Relaxed crystal structures

MgSc2O4 (Fd-3m), relaxed in PBE0:
{"group": "Fd-3m", "origin": 2, "cell": {"a": 8.741}, "sites": [["Mg", "8a", 0.125, 0.125, 0.125], ["Sc", "16d", 0.5, 0.5, 0.5], ["O", "32e", 0.2591, 0.2591, 0.2591]]}

Mg8NiSc15O32 (C2/m), relaxed in PBE0:
{"group": "C2/m", "cell": {"a": 12.243, "b": 12.321, "c": 8.748, "beta": 90.43}, "sites": [["Mg", "4i", 0.125, 0, 0.6222], ["Mg", "4i", 0.3733, 0, 0.3724], ["Mg", "8j", 0.1241, 0.2492, 0.8744], ["Ni", "2a", 0, 0, 0], ["Sc", "2b", 0, 0.5, 0], ["Sc", "4f", 0.25, 0.25, 0.5], ["Sc", "4h", 0, 0.2514, 0.5], ["Sc", "4i", 0.2447, 0, 0.997], ["Sc", "8j", 0.1193, 0.1233, 0.2483], ["Sc", "8j", 0.1257, 0.375, 0.2499], ["O", "4i", 0.0064, 0, 0.2455], ["O", "4i", 0.2383, 0, 0.2369], ["O", "4i", 0.258, 0, 0.7583], ["O", "4i", 0.4917, 0, 0.7609], ["O", "8j", 0.0079, 0.2517, 0.2599], ["O", "8j", 0.1135, 0.1102, 0.0052], ["O", "8j", 0.1245, 0.1344, 0.4892], ["O", "8j", 0.1258, 0.3671, 0.4907], ["O", "8j", 0.1276, 0.3834, 0.0094], ["O", "8j", 0.2404, 0.249, 0.2569]]}

Mg8Sc15InO32 (R-3m), relaxed in PBE0:
{"group": "R-3m", "cell": {"a": 12.381, "c": 15.149}, "sites": [["Mg", "6c", 0, 0, 0.1249], ["Mg", "18h", 0.1658, 0.8342, 0.2084], ["Sc", "9d", 0.5, 0, 0.5], ["Sc", "18f", 0.2499, 0, 0], ["Sc", "18h", 0.0836, 0.9164, 0.667], ["In", "3b", 0, 0, 0.5], ["O", "6c", 0, 0, 0.2593], ["O", "18h", 0.0795, 0.9205, 0.4112], ["O", "18h", 0.0894, 0.9106, 0.9197], ["O", "18h", 0.1666, 0.8334, 0.0742], ["O", "36i", 0.0128, 0.2564, 0.7471]]}

Mg8MnSc15O32 (C2/m), relaxed in PBE0:
{"group": "C2/m", "cell": {"a": 12.274, "b": 12.328, "c": 8.764, "beta": 90.24}, "sites": [["Mg", "4i", 0.125, 0, 0.6215], ["Mg", "4i", 0.3742, 0, 0.3732], ["Mg", "8j", 0.1241, 0.2491, 0.8745], ["Mn", "2a", 0, 0, 0], ["Sc", "2b", 0, 0.5, 0], ["Sc", "4f", 0.25, 0.25, 0.5], ["Sc", "4h", 0, 0.2514, 0.5], ["Sc", "4i", 0.2466, 0, 0.9984], ["Sc", "8j", 0.1211, 0.1236, 0.2504], ["Sc", "8j", 0.1258, 0.375, 0.2499], ["O", "4i", 0.0086, 0, 0.2517], ["O", "4i", 0.2396, 0, 0.238], ["O", "4i", 0.2579, 0, 0.7592], ["O", "4i", 0.4913, 0, 0.7609], ["O", "8j", 0.0083, 0.2512, 0.2599], ["O", "8j", 0.1158, 0.1111, 0.0068], ["O", "8j", 0.125, 0.1349, 0.4899], ["O", "8j", 0.1256, 0.367, 0.4903], ["O", "8j", 0.127, 0.3834, 0.0093], ["O", "8j", 0.2408, 0.2493, 0.2576]]}

Mg8Sc15CrO32 (R-3m), relaxed in PBE0:
{"group": "R-3m", "cell": {"a": 12.347, "c": 15.033}, "sites": [["Mg", "6c", 0, 0, 0.1265], ["Mg", "18h", 0.1663, 0.8337, 0.4584], ["Sc", "9d", 0.5, 0, 0.5], ["Sc", "18f", 0.2499, 0, 0], ["Sc", "18h", 0.0831, 0.9169, 0.6635], ["Cr", "3b", 0, 0, 0.5], ["O", "6c", 0, 0, 0.2613], ["O", "18h", 0.0755, 0.9245, 0.4186], ["O", "18h", 0.0893, 0.9107, 0.9192], ["O", "18h", 0.1661, 0.8339, 0.0748], ["O", "36i", 0.0115, 0.2552, 0.746]]}

Mg8Sc15AlO32 (R-3m), relaxed in PBE0:
{"group": "R-3m", "cell": {"a": 12.33, "c": 15.007}, "sites": [["Mg", "6c", 0, 0, 0.1268], ["Mg", "18h", 0.1654, 0.8346, 0.4583], ["Sc", "9d", 0.5, 0, 0.5], ["Sc", "18f", 0.2498, 0, 0], ["Sc", "18h", 0.0829, 0.9171, 0.6629], ["Al", "3b", 0, 0, 0.5], ["O", "6c", 0, 0, 0.2615], ["O", "18h", 0.0735, 0.9265, 0.4214], ["O", "18h", 0.0893, 0.9107, 0.9191], ["O", "18h", 0.1661, 0.8339, 0.0749], ["O", "36i", 0.011, 0.2548, 0.7457]]}
